Relaxed structures from a DFT study of a neutral Al atom on In's site in H-covered InP(001)-2×2

They can include metastable forms and reference structures, such as a clean host or a free molecule. Learned potentials proposed many of the starting structures, and made any amorphous part.

A slab (AlH16In55P64), relaxed in r2SCAN+rVV10 with the first 28 atoms held:
136
Lattice="11.7716 0 0 0 11.7716 0 0 0 35" pbc="T T F"
H 0.703 0.703 6
H 6.588 0.703 6
H 2.24 2.24 6
H 8.126 2.24 6
H 5.183 5.183 6
H 11.069 5.183 6
H 0.703 6.588 6
H 6.588 6.588 6
H 2.24 8.126 6
H 8.126 8.126 6
H 5.183 11.069 6
H 11.069 11.069 6
P 1.472 1.472 6.929
P 7.357 1.472 6.929
P 4.414 4.414 6.929
P 10.3 4.414 6.929
P 1.472 7.357 6.929
P 7.357 7.357 6.929
P 4.414 10.3 6.929
P 10.3 10.3 6.929
In 2.943 0 8.4
In 8.829 0 8.4
In 0 2.943 8.4
In 5.886 2.943 8.4
In 2.943 5.886 8.4
In 8.829 5.886 8.4
In 0 8.829 8.4
In 5.886 8.829 8.4
P 4.41 1.505 9.872
P 10.288 1.512 9.873
P 1.505 4.41 9.873
P 7.398 4.402 9.872
P 4.402 7.398 9.873
P 10.295 7.391 9.872
P 1.512 10.288 9.872
P 7.391 10.296 9.873
In 0.032 0.031 11.301
In 5.918 0.033 11.323
In 0.033 5.918 11.323
In 5.918 5.917 11.301
In 3.01 3.009 11.37
In 8.895 3.01 11.39
In 3.009 8.895 11.39
In 8.895 8.896 11.37
P 1.508 1.508 12.779
P 7.393 1.51 12.812
P 4.476 4.475 12.825
P 1.508 7.395 12.812
P 7.394 7.394 12.779
P 10.361 10.361 12.825
P 10.361 4.476 12.854
P 4.475 10.361 12.854
In 8.877 0.047 14.289
In 2.97 0.066 14.288
In 0.066 2.969 14.286
In 5.93 2.991 14.293
In 2.993 5.931 14.288
In 8.857 5.953 14.288
In 0.044 8.877 14.291
In 5.951 8.855 14.286
P 4.437 1.538 15.763
P 10.364 1.503 15.761
P 1.541 4.438 15.757
P 7.39 4.48 15.761
P 4.479 7.387 15.76
P 10.324 7.426 15.763
P 7.425 10.324 15.757
P 1.502 10.364 15.761
In 5.93 0.04 17.177
In 8.881 2.996 17.187
In 0.046 5.927 17.175
In 2.994 8.879 17.183
In 0.044 0.045 17.278
In 2.988 2.992 17.286
In 5.934 5.933 17.279
In 8.876 8.882 17.285
P 7.405 1.515 18.626
P 10.353 4.463 18.642
P 1.518 7.401 18.627
P 4.463 10.345 18.64
P 1.511 1.519 18.773
P 4.465 4.46 18.769
P 7.402 7.41 18.773
P 10.346 10.351 18.775
In 3.034 0.004 20.171
In 8.831 0.102 20.176
In 5.978 2.933 20.167
In 11.764 3.029 20.189
In 8.93 5.9 20.171
In 2.951 5.982 20.164
In 0.09 8.822 20.166
In 5.884 8.922 20.187
P 4.542 1.433 21.645
P 7.488 4.381 21.62
P 1.455 4.537 21.635
P 1.589 10.268 21.631
P 7.323 10.441 21.647
P 10.253 1.602 21.67
P 10.427 7.334 21.656
P 4.383 7.472 21.655
In 0.043 0.036 22.906
In 2.997 2.991 22.905
In 5.945 5.913 22.898
In 8.87 8.895 22.908
In 5.944 0.058 23.325
In 8.838 3.007 23.324
In 0.066 5.921 23.295
In 2.976 8.884 23.294
P 1.531 1.502 24.287
P 4.519 4.406 24.313
P 7.419 7.39 24.286
P 10.315 10.38 24.318
P 7.309 1.612 24.924
P 10.371 4.451 24.852
P 1.52 7.405 24.858
P 4.475 10.317 24.851
Al 5.646 3.131 25.931
In 9.092 0.023 26.05
In 2.96 0.302 26.008
In 0.153 2.724 26.026
In 3.263 5.845 26.011
In 8.806 6.162 26.018
In 6.016 8.58 26.027
In 11.549 8.964 26.031
P 6.632 5.081 27.077
P 2.343 3.682 27.169
P 8.143 9.6 27.193
P 0.782 11.12 27.194
P 3.993 2.195 27.388
P 5.136 6.691 27.536
P 10.986 0.902 27.56
P 9.696 8.029 27.551
H 6.959 4.685 28.396
H 2.053 3.975 28.523
H 7.798 9.909 28.53
H 1.1 10.778 28.531

A slab (AlH16In55P64), relaxed in r2SCAN+rVV10 with the first 28 atoms held:
136
Lattice="11.7716 0 0 0 11.7716 0 0 0 35" pbc="T T F"
H 0.703 0.703 6
H 6.588 0.703 6
H 2.24 2.24 6
H 8.126 2.24 6
H 5.183 5.183 6
H 11.069 5.183 6
H 0.703 6.588 6
H 6.588 6.588 6
H 2.24 8.126 6
H 8.126 8.126 6
H 5.183 11.069 6
H 11.069 11.069 6
P 1.472 1.472 6.929
P 7.357 1.472 6.929
P 4.414 4.414 6.929
P 10.3 4.414 6.929
P 1.472 7.357 6.929
P 7.357 7.357 6.929
P 4.414 10.3 6.929
P 10.3 10.3 6.929
In 2.943 0 8.4
In 8.829 0 8.4
In 0 2.943 8.4
In 5.886 2.943 8.4
In 2.943 5.886 8.4
In 8.829 5.886 8.4
In 0 8.829 8.4
In 5.886 8.829 8.4
P 4.409 1.506 9.872
P 10.289 1.512 9.873
P 1.506 4.409 9.872
P 7.397 4.404 9.873
P 4.404 7.396 9.873
P 10.295 7.391 9.872
P 1.512 10.289 9.873
P 7.392 10.295 9.872
In 0.032 0.032 11.303
In 5.918 0.032 11.321
In 0.032 5.918 11.321
In 5.918 5.918 11.307
In 3.009 3.009 11.371
In 8.894 3.01 11.388
In 3.01 8.894 11.388
In 8.895 8.895 11.371
P 1.508 1.508 12.783
P 7.394 1.508 12.808
P 4.473 4.473 12.828
P 1.508 7.394 12.808
P 7.396 7.396 12.785
P 10.361 10.361 12.826
P 10.361 4.476 12.851
P 4.476 10.361 12.851
In 8.875 0.047 14.288
In 2.973 0.065 14.288
In 0.063 2.971 14.288
In 5.929 2.985 14.29
In 2.986 5.931 14.29
In 8.862 5.953 14.29
In 0.046 8.874 14.288
In 5.952 8.86 14.29
P 4.442 1.531 15.766
P 10.361 1.504 15.761
P 1.531 4.442 15.763
P 7.389 4.476 15.752
P 4.476 7.389 15.756
P 10.333 7.423 15.766
P 7.423 10.333 15.763
P 1.504 10.361 15.757
In 5.931 0.043 17.199
In 8.876 2.995 17.185
In 0.045 5.929 17.199
In 2.993 8.878 17.185
In 0.046 0.043 17.27
In 2.989 2.991 17.275
In 5.932 5.929 17.265
In 8.88 8.882 17.275
P 7.398 1.536 18.645
P 1.536 7.398 18.646
P 10.329 4.467 18.652
P 7.404 7.404 18.749
P 4.467 10.329 18.652
P 1.517 1.516 18.759
P 4.462 4.461 18.755
P 10.35 10.349 18.766
In 3.041 0.009 20.165
In 8.834 0.099 20.163
In 5.973 2.971 20.186
In 11.769 3.029 20.163
In 8.892 5.895 20.186
In 2.982 5.984 20.185
In 0.088 8.822 20.164
In 5.884 8.881 20.185
P 4.54 1.446 21.641
P 10.258 1.608 21.642
P 1.446 4.54 21.614
P 10.419 7.325 21.641
P 1.607 10.258 21.618
P 7.326 10.419 21.614
P 7.381 4.484 21.691
P 4.484 7.382 21.715
In 0.054 0.038 22.885
In 3.014 3.032 22.893
Al 5.941 5.924 22.917
In 8.834 8.852 22.893
In 5.947 0.033 23.277
In 8.832 3.034 23.263
In 0.06 5.918 23.277
In 3.008 8.858 23.263
P 4.547 4.544 24.208
P 7.321 7.318 24.207
P 1.53 1.533 24.264
P 10.332 10.335 24.265
P 7.407 1.524 24.823
P 10.342 4.458 24.824
P 1.525 7.404 24.823
P 4.461 10.341 24.824
In 2.92 0.304 25.992
In 0.115 2.73 25.996
In 5.686 3.09 25.968
In 3.275 5.872 25.973
In 8.775 6.179 25.968
In 5.993 8.589 25.973
In 11.562 8.945 25.992
In 9.135 11.75 25.997
P 2.284 3.723 27.124
P 8.142 9.581 27.124
P 6.648 5.217 27.182
P 0.768 11.097 27.163
P 10.981 0.885 27.529
P 3.845 2.169 27.489
P 5.088 6.776 27.545
P 9.696 8.02 27.489
H 1.976 4.09 28.456
H 6.986 4.88 28.514
H 7.775 9.889 28.456
H 1.103 10.762 28.497

A slab (AlH16In55P64), relaxed in r2SCAN+rVV10 with the first 28 atoms held:
136
Lattice="11.7716 0 0 0 11.7716 0 0 0 35" pbc="T T F"
H 0.703 0.703 6
H 6.588 0.703 6
H 2.24 2.24 6
H 8.126 2.24 6
H 5.183 5.183 6
H 11.069 5.183 6
H 0.703 6.588 6
H 6.588 6.588 6
H 2.24 8.126 6
H 8.126 8.126 6
H 5.183 11.069 6
H 11.069 11.069 6
P 1.472 1.472 6.929
P 7.357 1.472 6.929
P 4.414 4.414 6.929
P 10.3 4.414 6.929
P 1.472 7.357 6.929
P 7.357 7.357 6.929
P 4.414 10.3 6.929
P 10.3 10.3 6.929
In 2.943 0 8.4
In 8.829 0 8.4
In 0 2.943 8.4
In 5.886 2.943 8.4
In 2.943 5.886 8.4
In 8.829 5.886 8.4
In 0 8.829 8.4
In 5.886 8.829 8.4
P 4.41 1.505 9.872
P 10.287 1.513 9.873
P 1.505 4.41 9.872
P 7.399 4.401 9.873
P 4.402 7.398 9.873
P 10.296 7.391 9.872
P 1.513 10.288 9.873
P 7.39 10.296 9.872
In 0.032 0.032 11.301
In 5.918 0.032 11.323
In 0.033 5.918 11.323
In 5.918 5.917 11.301
In 3.009 3.009 11.367
In 8.895 3.009 11.394
In 3.009 8.895 11.392
In 8.895 8.895 11.367
P 1.509 1.509 12.778
P 7.392 1.506 12.814
P 4.474 4.475 12.822
P 1.508 7.394 12.813
P 7.394 7.395 12.778
P 10.36 10.36 12.822
P 10.363 4.477 12.857
P 4.476 10.362 12.857
In 8.876 0.04 14.289
In 2.97 0.069 14.288
In 0.07 2.97 14.288
In 5.925 2.989 14.289
In 2.992 5.929 14.289
In 8.857 5.958 14.288
In 0.041 8.876 14.289
In 5.954 8.855 14.289
P 4.433 1.543 15.768
P 10.364 1.501 15.754
P 1.546 4.435 15.765
P 7.386 4.478 15.75
P 4.48 7.384 15.759
P 10.322 7.431 15.768
P 7.429 10.319 15.765
P 1.498 10.366 15.755
In 5.933 0.044 17.173
In 8.877 2.994 17.171
In 0.044 5.927 17.173
In 2.991 8.88 17.173
In 0.043 0.046 17.274
In 2.991 2.994 17.305
In 5.934 5.926 17.274
In 8.877 8.879 17.305
P 7.407 1.522 18.621
P 10.343 4.458 18.628
P 1.518 7.404 18.618
P 4.461 10.347 18.625
P 1.496 1.521 18.779
P 4.483 4.458 18.785
P 7.407 7.382 18.779
P 10.344 10.369 18.785
In 3.037 0.007 20.158
In 8.835 0.132 20.189
In 6.007 2.938 20.19
In 11.736 3.028 20.189
In 8.924 5.861 20.191
In 2.951 5.987 20.156
In 0.09 8.826 20.157
In 5.881 8.911 20.157
P 4.539 1.441 21.632
P 1.44 4.54 21.606
P 10.425 7.327 21.632
P 4.396 7.469 21.639
P 1.586 10.279 21.616
P 7.325 10.426 21.606
P 10.196 1.67 21.727
P 7.559 4.306 21.704
In 0.033 0.06 22.876
In 2.981 3 22.875
In 5.965 5.899 22.877
In 8.866 8.885 22.875
In 5.968 0.056 23.272
Al 8.866 3 23.256
In 0.037 5.896 23.272
In 2.979 8.887 23.278
P 1.528 1.508 24.263
P 4.451 4.473 24.264
P 7.392 7.414 24.263
P 10.357 10.337 24.264
P 7.488 1.607 24.724
P 10.258 4.377 24.724
P 1.507 7.389 24.826
P 4.476 10.358 24.827
In 2.92 0.301 26.002
In 0.097 2.725 25.96
In 5.698 3.066 25.959
In 3.247 5.864 26.007
In 8.799 6.168 25.959
In 6.001 8.617 26.007
In 11.565 8.945 26.002
In 9.14 11.769 25.961
P 2.263 3.703 27.14
P 8.162 9.602 27.14
P 6.654 5.211 27.154
P 0.761 11.104 27.166
P 10.971 0.894 27.516
P 3.845 2.157 27.501
P 5.096 6.768 27.536
P 9.708 8.02 27.5
H 1.933 4.023 28.478
H 6.995 4.87 28.485
H 7.842 9.932 28.478
H 1.088 10.777 28.504

A slab (AlH16In55P64), relaxed in r2SCAN+rVV10 with the first 28 atoms held:
136
Lattice="11.7716 0 0 0 11.7716 0 0 0 35" pbc="T T F"
H 0.703 0.703 6
H 6.588 0.703 6
H 2.24 2.24 6
H 8.126 2.24 6
H 5.183 5.183 6
H 11.069 5.183 6
H 0.703 6.588 6
H 6.588 6.588 6
H 2.24 8.126 6
H 8.126 8.126 6
H 5.183 11.069 6
H 11.069 11.069 6
P 1.472 1.472 6.929
P 7.357 1.472 6.929
P 4.414 4.414 6.929
P 10.3 4.414 6.929
P 1.472 7.357 6.929
P 7.357 7.357 6.929
P 4.414 10.3 6.929
P 10.3 10.3 6.929
In 2.943 0 8.4
In 8.829 0 8.4
In 0 2.943 8.4
In 5.886 2.943 8.4
In 2.943 5.886 8.4
In 8.829 5.886 8.4
In 0 8.829 8.4
In 5.886 8.829 8.4
P 4.408 1.504 9.874
P 10.288 1.513 9.871
P 1.505 4.409 9.871
P 7.399 4.404 9.874
P 4.403 7.398 9.871
P 10.295 7.39 9.874
P 1.512 10.289 9.873
P 7.391 10.295 9.871
In 0.032 0.033 11.301
In 5.917 0.028 11.323
In 0.033 5.916 11.323
In 5.919 5.922 11.302
In 3.005 3.007 11.371
In 8.899 3.011 11.39
In 3.011 8.895 11.39
In 8.893 8.895 11.37
P 1.501 1.51 12.786
P 7.395 1.508 12.803
P 4.474 4.476 12.817
P 1.511 7.392 12.809
P 7.391 7.401 12.786
P 10.359 10.363 12.821
P 10.367 4.473 12.859
P 4.478 10.355 12.859
In 8.876 0.047 14.285
In 2.97 0.065 14.283
In 0.064 2.968 14.308
In 5.93 2.99 14.277
In 2.994 5.929 14.286
In 8.857 5.953 14.283
In 0.044 8.876 14.28
In 5.952 8.856 14.308
P 4.441 1.54 15.748
P 7.387 4.475 15.745
P 1.5 10.362 15.75
P 10.342 1.505 15.774
P 1.559 4.434 15.769
P 4.483 7.368 15.772
P 10.326 7.427 15.753
P 7.422 10.346 15.771
In 5.934 0.075 17.193
In 8.845 2.991 17.201
In 0.048 5.928 17.163
In 2.992 8.877 17.171
In 0.043 0.042 17.265
In 3.023 2.992 17.296
In 5.934 5.897 17.289
In 8.878 8.883 17.273
P 10.347 4.461 18.616
P 1.533 7.387 18.616
P 4.464 10.35 18.616
P 1.518 1.518 18.746
P 7.313 1.607 18.699
P 7.402 7.402 18.746
P 4.546 4.379 18.834
P 10.335 10.362 18.762
In 3.069 0.037 20.145
In 8.806 0.128 20.145
Al 5.971 2.944 20.143
In 11.77 3.03 20.146
In 8.897 5.866 20.146
In 2.978 5.956 20.143
In 0.091 8.82 20.143
In 5.881 8.912 20.146
P 4.626 1.53 21.532
P 7.396 4.297 21.509
P 10.272 1.594 21.622
P 1.447 4.536 21.597
P 10.413 7.312 21.611
P 4.387 7.475 21.624
P 1.612 10.28 21.585
P 7.328 10.423 21.596
In 3.016 2.999 22.842
In 5.94 5.889 22.842
In 0.062 0.034 22.864
In 8.869 8.879 22.864
In 5.946 0.068 23.23
In 8.829 3.002 23.23
In 0.059 5.92 23.258
In 2.976 8.891 23.258
P 1.549 1.514 24.234
P 7.409 7.373 24.234
P 4.46 4.462 24.271
P 10.35 10.343 24.255
P 7.398 1.524 24.818
P 10.329 4.454 24.789
P 1.516 7.406 24.815
P 4.469 10.364 24.79
In 2.926 0.307 25.989
In 0.125 2.73 25.95
In 5.671 3.064 26.004
In 3.245 5.868 25.996
In 8.805 6.186 25.988
In 6.007 8.613 25.951
In 11.56 8.947 25.992
In 9.134 11.75 25.981
P 2.261 3.712 27.149
P 8.152 9.591 27.134
P 0.769 11.102 27.147
P 6.648 5.222 27.161
P 10.986 0.898 27.496
P 3.821 2.154 27.528
P 5.094 6.792 27.512
P 9.711 8.035 27.515
H 1.908 4.036 28.48
H 6.98 4.9 28.499
H 7.795 9.917 28.464
H 1.1 10.778 28.485

A slab (AlH16In55P64), relaxed in r2SCAN+rVV10 with the first 28 atoms held:
136
Lattice="11.7716 0 0 0 11.7716 0 0 0 35" pbc="T T F"
H 0.703 0.703 6
H 6.588 0.703 6
H 2.24 2.24 6
H 8.126 2.24 6
H 5.183 5.183 6
H 11.069 5.183 6
H 0.703 6.588 6
H 6.588 6.588 6
H 2.24 8.126 6
H 8.126 8.126 6
H 5.183 11.069 6
H 11.069 11.069 6
P 1.472 1.472 6.929
P 7.357 1.472 6.929
P 4.414 4.414 6.929
P 10.3 4.414 6.929
P 1.472 7.357 6.929
P 7.357 7.357 6.929
P 4.414 10.3 6.929
P 10.3 10.3 6.929
In 2.943 0 8.4
In 8.829 0 8.4
In 0 2.943 8.4
In 5.886 2.943 8.4
In 2.943 5.886 8.4
In 8.829 5.886 8.4
In 0 8.829 8.4
In 5.886 8.829 8.4
P 4.413 1.5 9.876
P 10.286 1.514 9.871
P 1.5 4.413 9.875
P 7.399 4.402 9.868
P 4.402 7.398 9.868
P 10.3 7.388 9.876
P 1.514 10.286 9.871
P 7.388 10.3 9.876
In 0.032 0.032 11.293
In 5.919 0.033 11.34
In 0.033 5.918 11.34
In 5.918 5.918 11.292
In 3.009 3.009 11.364
In 8.894 3.011 11.388
In 3.011 8.894 11.388
In 8.895 8.895 11.365
P 1.507 1.507 12.771
P 7.39 1.529 12.822
P 4.477 4.477 12.812
P 1.529 7.39 12.822
P 7.392 7.392 12.769
P 10.363 10.362 12.815
P 10.341 4.48 12.865
P 4.48 10.342 12.865
In 8.878 0.049 14.275
In 2.97 0.064 14.274
In 0.062 2.969 14.274
In 5.931 3.023 14.304
In 3.024 5.932 14.303
In 8.825 5.952 14.303
In 5.951 8.824 14.302
In 0.048 8.877 14.275
P 4.44 1.541 15.739
P 10.35 1.516 15.748
P 1.541 4.439 15.735
P 10.324 7.425 15.739
P 7.426 10.324 15.736
P 1.516 10.35 15.745
P 7.304 4.561 15.825
P 4.561 7.304 15.828
In 5.932 0.043 17.147
In 0.046 5.928 17.148
In 0.046 0.043 17.249
In 8.85 3.021 17.156
Al 5.932 5.93 17.242
In 3.019 8.853 17.156
In 3.018 3.021 17.255
In 8.851 8.853 17.255
P 7.403 1.517 18.595
P 10.349 4.463 18.602
P 4.55 4.55 18.644
P 7.317 7.317 18.639
P 1.518 7.403 18.595
P 4.463 10.348 18.602
P 1.531 1.531 18.724
P 10.335 10.335 18.73
In 3.041 0.012 20.13
In 8.834 0.097 20.13
In 0.001 3.029 20.131
In 5.974 2.971 20.1
In 8.893 5.894 20.101
In 2.982 5.985 20.101
In 0.086 8.823 20.13
In 5.883 8.881 20.101
P 4.544 1.463 21.587
P 10.272 1.594 21.61
P 7.48 4.385 21.586
P 1.463 4.544 21.562
P 10.403 7.323 21.588
P 4.387 7.479 21.612
P 1.595 10.271 21.583
P 7.322 10.404 21.562
In 0.056 0.037 22.863
In 2.984 3.002 22.858
In 5.942 5.923 22.866
In 8.865 8.883 22.858
In 5.946 0.034 23.228
In 0.06 5.92 23.228
In 8.864 3.003 23.252
In 2.977 8.889 23.252
P 1.521 1.521 24.252
P 4.461 4.46 24.258
P 7.406 7.405 24.257
P 10.345 10.345 24.253
P 7.402 1.513 24.801
P 10.353 4.464 24.802
P 1.513 7.401 24.801
P 4.465 10.353 24.802
In 2.922 0.307 25.984
In 0.12 2.733 25.984
In 5.675 3.057 25.986
In 3.245 5.862 25.986
In 8.809 6.192 25.986
In 6.004 8.62 25.985
In 11.559 8.944 25.985
In 9.132 11.746 25.984
P 0.767 11.099 27.147
P 2.271 3.709 27.155
P 6.653 5.213 27.15
P 8.157 9.595 27.155
P 10.978 0.888 27.512
P 3.831 2.149 27.52
P 5.092 6.774 27.514
P 9.717 8.035 27.519
H 1.937 4.041 28.489
H 6.984 4.881 28.486
H 7.825 9.929 28.489
H 1.1 10.766 28.482

A slab (AlH16In55P64), relaxed in r2SCAN+rVV10 with the first 28 atoms held:
136
Lattice="11.7716 0 0 0 11.7716 0 0 0 35" pbc="T T F"
H 0.703 0.703 6
H 6.588 0.703 6
H 2.24 2.24 6
H 8.126 2.24 6
H 5.183 5.183 6
H 11.069 5.183 6
H 0.703 6.588 6
H 6.588 6.588 6
H 2.24 8.126 6
H 8.126 8.126 6
H 5.183 11.069 6
H 11.069 11.069 6
P 1.472 1.472 6.929
P 7.357 1.472 6.929
P 4.414 4.414 6.929
P 10.3 4.414 6.929
P 1.472 7.357 6.929
P 7.357 7.357 6.929
P 4.414 10.3 6.929
P 10.3 10.3 6.929
In 2.943 0 8.4
In 8.829 0 8.4
In 0 2.943 8.4
In 5.886 2.943 8.4
In 2.943 5.886 8.4
In 8.829 5.886 8.4
In 0 8.829 8.4
In 5.886 8.829 8.4
P 4.404 1.508 9.875
P 10.289 1.512 9.868
P 1.511 4.407 9.875
P 7.397 4.403 9.868
P 4.404 7.396 9.871
P 10.292 7.396 9.875
P 1.511 10.29 9.871
P 7.394 10.29 9.875
In 0.03 0.033 11.299
In 5.917 0.031 11.316
In 0.033 5.919 11.315
In 5.919 5.916 11.299
In 3.009 3.009 11.387
In 8.895 3.009 11.381
In 3.009 8.895 11.383
In 8.894 8.895 11.387
P 1.489 1.513 12.791
P 7.394 1.509 12.797
P 4.495 4.47 12.835
P 10.361 4.475 12.84
P 1.509 7.395 12.802
P 7.399 7.374 12.791
P 4.474 10.36 12.846
P 10.356 10.38 12.834
In 2.968 0.067 14.276
In 8.877 0.077 14.301
In 0.033 2.969 14.301
In 5.961 2.99 14.301
In 2.994 5.931 14.276
In 8.856 5.92 14.301
In 0.044 8.878 14.276
In 5.951 8.852 14.276
P 4.441 1.541 15.74
P 1.538 4.437 15.737
P 4.491 7.373 15.748
P 10.323 7.423 15.74
P 7.427 10.326 15.737
P 1.487 10.377 15.744
P 10.274 1.591 15.824
P 7.477 4.388 15.821
In 5.961 0.072 17.15
In 0.015 5.898 17.15
In 0.016 0.072 17.245
Al 8.876 2.992 17.162
In 5.96 5.899 17.245
In 2.991 8.879 17.155
In 2.991 2.994 17.256
In 8.877 8.879 17.256
P 7.488 1.602 18.514
P 10.261 4.375 18.519
P 1.503 7.388 18.584
P 4.476 10.362 18.591
P 1.514 1.518 18.73
P 4.465 4.461 18.737
P 7.403 7.4 18.73
P 10.347 10.351 18.737
In 3.041 0.007 20.126
In 8.835 0.13 20.102
In 6.005 2.938 20.102
In 11.737 3.027 20.102
In 8.924 5.862 20.102
In 2.946 5.986 20.126
In 0.089 8.82 20.126
In 5.881 8.916 20.127
P 4.556 1.446 21.585
P 10.269 1.596 21.614
P 7.482 4.382 21.588
P 1.422 4.533 21.559
P 10.418 7.308 21.585
P 4.382 7.482 21.607
P 1.597 10.267 21.581
P 7.331 10.443 21.559
In 2.98 2.999 22.829
In 8.867 8.884 22.829
In 0.057 0.035 22.857
In 5.94 5.924 22.858
In 5.948 0.036 23.242
In 0.056 5.916 23.242
In 8.862 3.003 23.256
In 2.976 8.889 23.253
P 1.527 1.52 24.241
P 4.451 4.459 24.242
P 7.406 7.413 24.241
P 10.344 10.337 24.242
P 7.402 1.516 24.807
P 10.348 4.463 24.808
P 1.514 7.4 24.802
P 4.464 10.35 24.803
In 2.922 0.308 25.979
In 0.123 2.73 25.975
In 5.668 3.061 25.976
In 3.244 5.86 25.979
In 8.804 6.197 25.976
In 6.005 8.619 25.978
In 11.557 8.943 25.979
In 9.134 11.742 25.976
P 2.27 3.708 27.149
P 6.649 5.215 27.137
P 8.156 9.594 27.149
P 0.768 11.096 27.139
P 10.98 0.884 27.501
P 3.831 2.15 27.514
P 5.09 6.774 27.505
P 9.715 8.034 27.514
H 1.934 4.041 28.483
H 6.985 4.879 28.47
H 7.823 9.931 28.483
H 1.101 10.763 28.474

A slab (AlH16In55P64), relaxed in r2SCAN+rVV10 with the first 28 atoms held:
136
Lattice="11.7716 0 0 0 11.7716 0 0 0 35" pbc="T T F"
H 0.703 0.703 6
H 6.588 0.703 6
H 2.24 2.24 6
H 8.126 2.24 6
H 5.183 5.183 6
H 11.069 5.183 6
H 0.703 6.588 6
H 6.588 6.588 6
H 2.24 8.126 6
H 8.126 8.126 6
H 5.183 11.069 6
H 11.069 11.069 6
P 1.472 1.472 6.929
P 7.357 1.472 6.929
P 4.414 4.414 6.929
P 10.3 4.414 6.929
P 1.472 7.357 6.929
P 7.357 7.357 6.929
P 4.414 10.3 6.929
P 10.3 10.3 6.929
In 2.943 0 8.4
In 8.829 0 8.4
In 0 2.943 8.4
In 5.886 2.943 8.4
In 2.943 5.886 8.4
In 8.829 5.886 8.4
In 0 8.829 8.4
In 5.886 8.829 8.4
P 4.409 1.506 9.866
P 10.273 1.52 9.878
P 1.52 4.403 9.878
P 7.398 4.401 9.865
P 4.411 7.382 9.878
P 10.295 7.392 9.868
P 1.512 10.287 9.867
P 7.382 10.313 9.879
In 0.028 0.034 11.288
In 5.919 0.062 11.338
In 0.035 5.915 11.31
In 5.916 5.89 11.315
In 3.036 3.012 11.382
In 8.867 3.007 11.403
In 3.013 8.891 11.377
In 8.891 8.899 11.357
P 1.509 1.509 12.759
P 10.361 4.473 12.834
P 1.523 7.38 12.795
P 7.392 7.393 12.759
P 4.477 10.361 12.835
P 10.346 10.376 12.808
P 7.309 1.595 12.876
P 4.559 4.39 12.885
In 2.999 0.095 14.26
In 8.85 0.074 14.26
In 0.065 2.968 14.261
Al 5.929 2.993 14.256
In 3.019 5.903 14.258
In 8.828 5.924 14.26
In 0.044 8.877 14.256
In 5.952 8.855 14.262
P 4.527 1.627 15.636
P 7.301 4.39 15.634
P 10.361 1.502 15.728
P 1.541 4.438 15.723
P 4.477 7.386 15.727
P 10.311 7.413 15.715
P 7.426 10.327 15.724
P 1.515 10.377 15.712
In 5.932 0.076 17.105
In 8.844 2.994 17.114
In 0.042 5.93 17.131
In 2.99 8.883 17.14
In 0.049 0.041 17.232
In 3.025 2.993 17.211
In 5.932 5.895 17.205
In 8.879 8.877 17.239
P 7.402 1.518 18.588
P 10.327 4.459 18.567
P 1.515 7.404 18.582
P 4.466 10.37 18.567
P 1.538 1.522 18.696
P 4.466 4.459 18.728
P 7.399 7.383 18.696
P 10.351 10.346 18.725
In 3.042 0.011 20.119
In 8.836 0.098 20.121
In 5.974 2.936 20.129
In 11.768 3.028 20.093
In 8.923 5.892 20.118
In 2.949 5.985 20.119
In 0.089 8.822 20.126
In 5.883 8.915 20.093
P 4.536 1.441 21.607
P 10.278 1.598 21.593
P 7.483 4.385 21.581
P 1.434 4.536 21.566
P 10.421 7.325 21.602
P 4.388 7.488 21.591
P 1.599 10.272 21.576
P 7.324 10.417 21.568
In 0.057 0.04 22.852
In 2.975 3.001 22.851
In 5.94 5.929 22.85
In 8.864 8.884 22.853
In 5.947 0.027 23.244
In 8.869 3.002 23.244
In 0.059 5.915 23.244
In 2.981 8.889 23.244
P 4.457 4.466 24.244
P 10.346 10.349 24.246
P 1.517 1.519 24.251
P 7.403 7.405 24.251
P 7.407 1.516 24.799
P 10.349 4.46 24.807
P 1.519 7.403 24.8
P 4.463 10.345 24.807
In 2.92 0.306 25.982
In 0.118 2.73 25.986
In 5.674 3.062 25.972
In 3.248 5.862 25.982
In 8.805 6.191 25.982
In 6.004 8.616 25.986
In 11.56 8.947 25.977
In 9.135 11.747 25.982
P 2.273 3.709 27.149
P 6.652 5.211 27.145
P 8.158 9.594 27.149
P 0.767 11.097 27.147
P 10.979 0.885 27.515
P 3.835 2.15 27.509
P 5.092 6.77 27.515
P 9.719 8.034 27.511
H 1.943 4.042 28.484
H 6.983 4.871 28.479
H 7.828 9.928 28.484
H 1.1 10.76 28.481
